Relaxed surfaces of RuSiMg (P4/nmm)

Miller indices refer to the conventional cell with roughly a = 4.0 Å, c = 6.1 Å. A slab's termination, or an adsorbate's site, needn't be the most stable one. Unless it was free, the lattice is the bulk crystal's, which may come from another functional.

A (001) slab (4 Mg, 4 Ru and 4 Si atoms), relaxed in RPBE:
12
Lattice="4.1556 0 0 0 4.1556 0 0 0 24.3395" pbc="T T F"
Mg 3.117 3.117 7.394
Si 1.039 1.039 7.953
Ru 3.117 1.039 9.156
Ru 1.039 3.117 9.156
Si 3.117 3.117 10.42
Mg 1.039 1.039 11.126
Mg 3.117 3.117 13.213
Si 1.039 1.039 13.919
Ru 3.117 1.039 15.184
Ru 1.039 3.117 15.184
Si 3.117 3.117 16.387
Mg 1.039 1.039 16.946

A (001) slab with H added as an adsorbate (1 H, 16 Mg, 16 Ru and 16 Si atoms), relaxed in RPBE with the first 24 atoms held:
49
Lattice="8.3113 0 0 0 8.3113 0 0 0 24.3395" pbc="T T F"
Mg 3.117 3.117 6.144
Mg 7.272 3.117 6.144
Mg 3.117 7.272 6.144
Mg 7.272 7.272 6.144
Si 1.039 1.039 6.703
Si 5.195 1.039 6.703
Si 1.039 5.195 6.703
Si 5.195 5.195 6.703
Ru 3.117 1.039 7.906
Ru 7.272 1.039 7.906
Ru 1.039 3.117 7.906
Ru 5.195 3.117 7.906
Ru 3.117 5.195 7.906
Ru 7.272 5.195 7.906
Ru 1.039 7.272 7.906
Ru 5.195 7.272 7.906
Si 3.117 3.117 9.17
Si 7.272 3.117 9.17
Si 3.117 7.272 9.17
Si 7.272 7.272 9.17
Mg 1.039 1.039 9.876
Mg 5.195 1.039 9.876
Mg 1.039 5.195 9.876
Mg 5.195 5.195 9.876
Mg 7.272 3.117 11.935
Mg 3.117 7.272 11.935
Mg 7.272 7.272 11.948
Mg 3.117 3.117 11.978
Si 1.061 1.061 12.673
Si 5.173 1.061 12.673
Si 1.061 5.173 12.673
Si 5.173 5.173 12.673
Ru 7.272 1.048 13.877
Ru 7.272 5.186 13.877
Ru 1.048 7.272 13.877
Ru 5.186 7.272 13.877
Ru 3.117 1.032 13.97
Ru 1.032 3.117 13.97
Ru 5.202 3.117 13.97
Ru 3.117 5.202 13.97
Si 7.272 3.117 15.144
Si 3.117 7.272 15.144
Si 7.272 7.272 15.09
Si 3.117 3.117 15.183
Mg 0.986 0.986 15.677
Mg 5.247 0.986 15.677
Mg 0.986 5.247 15.677
Mg 5.247 5.247 15.677
H 3.117 3.117 16.739

A (001) slab with H added as an adsorbate (1 H, 16 Mg, 16 Ru and 16 Si atoms), relaxed in RPBE with the first 24 atoms held:
49
Lattice="8.3113 0 0 0 8.3113 0 0 0 24.3395" pbc="T T F"
Mg 3.117 3.117 6.144
Mg 7.272 3.117 6.144
Mg 3.117 7.272 6.144
Mg 7.272 7.272 6.144
Si 1.039 1.039 6.703
Si 5.195 1.039 6.703
Si 1.039 5.195 6.703
Si 5.195 5.195 6.703
Ru 3.117 1.039 7.906
Ru 7.272 1.039 7.906
Ru 1.039 3.117 7.906
Ru 5.195 3.117 7.906
Ru 3.117 5.195 7.906
Ru 7.272 5.195 7.906
Ru 1.039 7.272 7.906
Ru 5.195 7.272 7.906
Si 3.117 3.117 9.17
Si 7.272 3.117 9.17
Si 3.117 7.272 9.17
Si 7.272 7.272 9.17
Mg 1.039 1.039 9.876
Mg 5.195 1.039 9.876
Mg 1.039 5.195 9.876
Mg 5.195 5.195 9.876
Mg 3.117 3.117 11.956
Mg 7.272 3.117 11.956
Mg 3.117 7.272 11.956
Mg 7.272 7.272 11.956
Si 1.039 1.039 12.7
Si 5.195 1.039 12.679
Si 1.039 5.195 12.679
Si 5.195 5.195 12.651
Ru 3.108 1.039 13.941
Ru 7.281 1.039 13.941
Ru 1.039 3.108 13.941
Ru 5.195 3.12 13.922
Ru 3.12 5.195 13.922
Ru 7.269 5.195 13.922
Ru 1.039 7.281 13.941
Ru 5.195 7.269 13.922
Si 3.117 3.117 15.09
Si 7.272 3.117 15.09
Si 3.117 7.272 15.09
Si 7.272 7.272 15.09
Mg 5.195 1.039 15.693
Mg 1.039 5.195 15.693
Mg 5.195 5.195 15.683
Mg 1.039 1.039 16.043
H 1.039 1.039 17.805

A (001) slab with CO added as an adsorbate (1 C, 16 Mg, 1 O, 16 Ru and 16 Si atoms), relaxed in RPBE with the first 24 atoms held:
50
Lattice="8.3113 0 0 0 8.3113 0 0 0 24.3395" pbc="T T F"
Mg 3.117 3.117 6.144
Mg 7.272 3.117 6.144
Mg 3.117 7.272 6.144
Mg 7.272 7.272 6.144
Si 1.039 1.039 6.703
Si 5.195 1.039 6.703
Si 1.039 5.195 6.703
Si 5.195 5.195 6.703
Ru 3.117 1.039 7.906
Ru 7.272 1.039 7.906
Ru 1.039 3.117 7.906
Ru 5.195 3.117 7.906
Ru 3.117 5.195 7.906
Ru 7.272 5.195 7.906
Ru 1.039 7.272 7.906
Ru 5.195 7.272 7.906
Si 3.117 3.117 9.17
Si 7.272 3.117 9.17
Si 3.117 7.272 9.17
Si 7.272 7.272 9.17
Mg 1.039 1.039 9.876
Mg 5.195 1.039 9.876
Mg 1.039 5.195 9.876
Mg 5.195 5.195 9.876
Mg 3.12 3.118 11.957
Mg 7.271 3.121 11.957
Mg 3.12 7.271 11.957
Mg 7.271 7.268 11.957
Si 1.041 1.039 12.677
Si 5.192 1.039 12.67
Si 1.038 5.195 12.67
Si 5.196 5.195 12.669
Ru 3.11 1.039 13.936
Ru 7.279 1.039 13.923
Ru 1.04 3.11 13.93
Ru 5.195 3.118 13.932
Ru 3.119 5.195 13.929
Ru 7.271 5.195 13.936
Ru 1.04 7.279 13.93
Ru 5.195 7.271 13.932
Si 3.114 3.116 15.118
Si 7.276 3.111 15.116
Si 3.114 7.273 15.118
Si 7.276 7.278 15.116
Mg 5.2 1.039 15.687
Mg 1.041 5.195 15.687
Mg 5.193 5.195 15.689
Mg 1.037 1.039 15.774
C 0.873 1.039 18.003
O 0.782 1.039 19.152

A (001) slab with CO added as an adsorbate (1 C, 16 Mg, 1 O, 16 Ru and 16 Si atoms), relaxed in RPBE with the first 24 atoms held:
50
Lattice="8.3113 0 0 0 8.3113 0 0 0 24.3395" pbc="T T F"
Mg 3.117 3.117 6.144
Mg 7.272 3.117 6.144
Mg 3.117 7.272 6.144
Mg 7.272 7.272 6.144
Si 1.039 1.039 6.703
Si 5.195 1.039 6.703
Si 1.039 5.195 6.703
Si 5.195 5.195 6.703
Ru 3.117 1.039 7.906
Ru 7.272 1.039 7.906
Ru 1.039 3.117 7.906
Ru 5.195 3.117 7.906
Ru 3.117 5.195 7.906
Ru 7.272 5.195 7.906
Ru 1.039 7.272 7.906
Ru 5.195 7.272 7.906
Si 3.117 3.117 9.17
Si 7.272 3.117 9.17
Si 3.117 7.272 9.17
Si 7.272 7.272 9.17
Mg 1.039 1.039 9.876
Mg 5.195 1.039 9.876
Mg 1.039 5.195 9.876
Mg 5.195 5.195 9.876
Mg 7.274 3.098 11.937
Mg 3.16 7.271 11.945
Mg 3.104 3.107 11.972
Mg 7.242 7.276 11.961
Si 5.185 1.024 12.686
Si 1.036 1.071 12.687
Si 1.043 5.166 12.674
Si 5.179 5.202 12.674
Ru 1.052 7.269 13.84
Ru 7.272 1.051 13.932
Ru 5.188 3.113 13.899
Ru 3.103 5.188 13.946
Ru 7.275 5.172 13.89
Ru 3.103 1.035 13.957
Ru 1.032 3.121 13.983
Ru 5.196 7.269 13.971
Si 3.119 3.116 15.141
Si 7.256 3.126 15.127
Si 3.099 7.261 15.074
Si 7.316 7.255 15.095
Mg 5.19 1.069 15.686
Mg 5.203 5.16 15.678
Mg 0.996 1.045 15.833
Mg 0.987 5.229 15.875
C 0.157 7.088 16.851
O 0.492 8.127 17.471
